Relaxed structures: I-42d AgAlTe2(110) on F-43m SiC(110)

1 cell of AgAlTe2(110) on 4 of SiC(110), with [1-1-1] along [1-1-1]; the film is strained by +2.3% and −2.9% in the plane and +0.0% along its normal. The learned potential PET-MAD placed the film on the substrate, for up to three pairs of terminations. DFT then relaxed up to 6 Å on each side of the interface, with the rest of the substrate held and the rest of the film rigid, and the same atoms of each slab alone.

The strained slab of I-42d AgAlTe2(110) alone (9 Ag, 9 Al and 18 Te atoms), relaxed in r2SCAN+rVV10:
36
Lattice="6.1523 4.3503 0 -6.1523 4.3503 0 0 0 33.6" pbc="T T F"
Te -0.091 4.918 7.25
Te 0.108 0.764 7.942
Al -1.049 3.01 8.561
Ag -1.107 7.035 8.582
Ag 0.947 4.91 9.791
Te -3.209 2.735 9.987
Al -4.625 4.947 10.109
Te 2.916 2.821 10.262
Te -0.034 0.57 12.235
Ag -1.677 2.803 12.306
Al -1.651 7.214 12.345
Te -0.095 5.094 12.407
Te 2.989 2.909 14.475
Ag -4.742 4.998 14.575
Al 1.433 5.009 14.57
Te -3.147 2.747 14.661
Te -0.075 4.925 16.72
Al -1.642 2.831 16.812
Ag -1.667 7.178 16.802
Te -0.083 0.734 16.904
Te -3.164 2.909 18.955
Al -4.719 5.009 19.05
Te 3.005 2.747 19.141
Ag 1.411 4.998 19.055
Te -0.075 0.575 21.2
Ag -1.667 2.827 21.282
Al -1.642 7.181 21.292
Te -0.083 5.084 21.384
Te 2.893 2.863 23.343
Al 1.506 5.08 23.504
Te -3.214 2.926 23.607
Ag 0.968 0.778 23.805
Al -1.062 2.666 25.048
Ag -1.136 7.339 25.042
Te 0.092 4.902 25.681
Te -0.085 0.764 26.35
